Relaxed structures: Pnma YF3(010) on P4/nmm PbBrF(001)

2 cells of YF3(010) on 3 of PbBrF(001), with [001] along [100]; the film is strained by −1.7% and −3.8% in the plane and +2.0% along its normal. The learned potential PET-MAD placed the film on the substrate, for up to three pairs of terminations. DFT then relaxed up to 6 Å on each side of the interface, with the rest of the substrate held and the rest of the film rigid, and the same atoms of each slab alone.

The interface (18 Br, 90 F, 18 Pb and 24 Y atoms), relaxed in r2SCAN+rVV10:
150
Lattice="4.1742 0 0 0 12.5228 0 0 0 56" pbc="T T F"
Br 2.091 0.005 6.628
Br 2.091 4.18 6.628
Br 2.091 8.354 6.628
Pb 4.17 2.081 7.904
Pb 4.17 6.255 7.904
Pb 4.17 10.43 7.904
F 0.002 0.003 9.368
F 2.092 2.089 9.366
F 0.002 4.177 9.368
F 2.092 6.263 9.366
F 0.002 8.352 9.368
F 2.092 10.438 9.366
Pb 2.087 0.002 10.825
Pb 2.087 4.176 10.825
Pb 2.087 8.35 10.825
Br 0 2.087 12.036
Br 0 6.261 12.036
Br 0 10.436 12.036
Br 2.087 0 14.296
Br 2.087 4.174 14.296
Br 2.087 8.348 14.296
Pb 0 2.087 15.488
Pb 0 6.261 15.488
Pb 0 10.436 15.488
F 0 0 16.941
F 2.087 2.087 16.941
F 0 4.174 16.941
F 2.087 6.261 16.941
F 0 8.348 16.941
F 2.087 10.436 16.941
Pb 2.087 0 18.393
Pb 2.087 4.174 18.393
Pb 2.087 8.348 18.393
Br 0 2.087 19.586
Br 0 6.261 19.586
Br 0 10.436 19.586
Br 2.087 0 21.846
Br 2.087 4.174 21.846
Br 2.087 8.348 21.846
Pb 4.171 2.097 23.048
Pb 4.167 6.241 23.047
Pb 0.002 10.444 23.027
F 0.015 0.012 24.483
F 2.067 2.084 24.486
F 4.135 4.16 24.477
F 2.071 6.283 24.481
F 0.016 8.349 24.505
F 2.119 10.428 24.477
Pb 2.095 0.013 25.928
Pb 2.063 8.347 25.899
Pb 2.128 4.168 25.967
Br 4.106 6.196 27.116
Br 0.143 10.492 27.095
Br 4.076 2.111 27.191
F 1.616 0.741 29.244
F 2.514 4.025 29.214
F 1.589 7.193 29.359
F 2.571 10.193 29.393
Y 2.788 2.164 30.503
F 0.625 3.083 30.502
Y 1.343 5.316 30.577
F 3.5 6.214 30.597
Y 1.349 11.546 30.62
F 3.524 12.487 30.574
Y 2.809 8.434 30.685
F 0.643 9.352 30.676
F 2.622 3.995 31.848
F 1.528 0.908 31.872
F 1.502 7.13 31.941
F 2.643 10.299 31.965
F 3.596 1.944 32.759
F 0.563 5.045 32.778
F 3.571 8.184 32.828
F 0.57 11.345 32.801
Y 0.765 0.675 34.077
F 1.367 2.861 34.086
Y 3.383 3.786 34.07
F 2.784 5.973 34.09
Y 0.765 6.915 34.104
F 1.364 9.117 34.096
Y 3.389 10.064 34.11
F 2.785 12.263 34.093
F 3.582 1.931 35.382
F 0.569 5.061 35.382
F 3.582 8.192 35.382
F 0.569 11.322 35.382
F 1.498 0.88 36.283
F 2.654 4.009 36.283
F 1.498 7.141 36.283
F 2.654 10.271 36.283
Y 2.861 2.14 37.577
F 0.7 3.083 37.575
Y 1.293 5.272 37.576
F 3.452 6.214 37.575
Y 2.861 8.401 37.577
F 0.7 9.345 37.575
Y 1.293 11.533 37.576
F 3.452 12.475 37.575
F 1.498 0.88 38.87
F 2.654 4.011 38.869
F 1.498 7.142 38.87
F 2.654 10.273 38.869
F 3.584 1.931 39.769
F 0.565 5.063 39.767
F 3.584 8.193 39.769
F 0.565 11.325 39.767
Y 0.771 0.671 41.061
F 1.363 2.859 41.062
Y 3.378 3.801 41.062
F 2.787 5.99 41.062
Y 0.771 6.933 41.061
F 1.363 9.12 41.062
Y 3.378 10.062 41.062
F 2.787 12.251 41.062
F 3.582 1.931 42.353
F 0.569 5.061 42.353
F 3.582 8.192 42.353
F 0.569 11.322 42.353
F 1.498 0.88 43.254
F 2.654 4.009 43.255
F 1.498 7.141 43.254
F 2.654 10.271 43.255
F 0.701 3.081 44.547
F 3.45 6.213 44.549
F 0.701 9.342 44.547
F 3.45 12.474 44.549
Y 2.856 2.144 44.557
Y 1.293 5.274 44.556
Y 2.856 8.405 44.557
Y 1.293 11.536 44.556
F 1.498 0.875 45.854
F 2.653 4.006 45.856
F 1.498 7.136 45.854
F 2.653 10.268 45.856
F 3.604 1.927 46.732
F 0.547 5.058 46.732
F 3.604 8.189 46.732
F 0.547 11.319 46.732
Y 0.708 0.645 48.057
F 1.419 2.851 48.082
Y 3.442 3.775 48.056
F 2.734 5.983 48.084
Y 0.708 6.907 48.057
F 1.419 9.113 48.082
Y 3.442 10.037 48.056
F 2.734 12.244 48.084
F 3.626 1.968 49.348
F 0.522 5.099 49.35
F 3.626 8.229 49.348
F 0.522 11.36 49.35

The strained slab of Pnma YF3(010) alone (72 F and 24 Y atoms), relaxed in r2SCAN+rVV10:
96
Lattice="4.1742 0 0 0 12.5228 0 0 0 33.6" pbc="T T F"
F 1.541 0.851 6.793
F 2.604 3.982 6.793
F 1.54 7.112 6.793
F 2.604 10.243 6.793
Y 2.786 2.173 8.075
F 0.638 3.095 8.051
Y 1.358 5.304 8.075
F 3.507 6.226 8.05
Y 2.786 8.435 8.075
F 0.637 9.356 8.051
Y 1.358 11.565 8.075
F 3.507 12.487 8.05
F 1.517 0.885 9.395
F 2.627 4.016 9.395
F 1.517 7.147 9.395
F 2.627 10.278 9.395
F 3.584 1.938 10.265
F 0.56 5.068 10.266
F 3.584 8.199 10.265
F 0.56 11.329 10.266
Y 0.76 0.666 11.57
F 1.363 2.859 11.572
Y 3.383 3.796 11.57
F 2.781 5.99 11.572
Y 0.76 6.927 11.57
F 1.363 9.12 11.572
Y 3.383 10.058 11.57
F 2.781 12.251 11.572
F 3.579 1.932 12.862
F 0.565 5.063 12.862
F 3.579 8.194 12.862
F 0.565 11.324 12.862
F 1.494 0.881 13.763
F 2.651 4.011 13.764
F 1.494 7.143 13.763
F 2.651 10.273 13.764
Y 2.857 2.142 15.057
F 0.696 3.085 15.056
Y 1.29 5.274 15.056
F 3.449 6.216 15.056
Y 2.857 8.403 15.057
F 0.696 9.346 15.056
Y 1.29 11.535 15.056
F 3.449 12.477 15.056
F 1.495 0.882 16.35
F 2.65 4.013 16.349
F 1.495 7.143 16.35
F 2.65 10.274 16.349
F 3.58 1.933 17.249
F 0.562 5.065 17.248
F 3.58 8.195 17.249
F 0.562 11.327 17.248
Y 0.767 0.673 18.541
F 1.36 2.861 18.542
Y 3.374 3.803 18.542
F 2.783 5.992 18.542
Y 0.767 6.934 18.541
F 1.36 9.122 18.542
Y 3.374 10.064 18.542
F 2.783 12.253 18.542
F 3.579 1.932 19.834
F 0.565 5.063 19.834
F 3.579 8.194 19.834
F 0.565 11.324 19.834
F 1.494 0.881 20.735
F 2.651 4.011 20.735
F 1.494 7.143 20.735
F 2.651 10.273 20.735
Y 2.853 2.145 22.037
F 0.698 3.083 22.028
Y 1.29 5.276 22.036
F 3.447 6.215 22.029
Y 2.853 8.407 22.037
F 0.698 9.344 22.028
Y 1.29 11.537 22.036
F 3.447 12.476 22.029
F 1.494 0.877 23.334
F 2.65 4.008 23.336
F 1.494 7.138 23.334
F 2.65 10.27 23.336
F 3.601 1.929 24.212
F 0.543 5.06 24.212
F 3.601 8.191 24.212
F 0.543 11.321 24.212
Y 0.704 0.647 25.537
Y 3.439 3.777 25.536
Y 0.704 6.908 25.537
Y 3.439 10.039 25.536
F 1.415 2.853 25.562
F 2.731 5.984 25.564
F 1.415 9.114 25.562
F 2.731 12.246 25.564
F 3.622 1.969 26.828
F 0.519 5.101 26.83
F 3.622 8.231 26.828
F 0.519 11.362 26.83
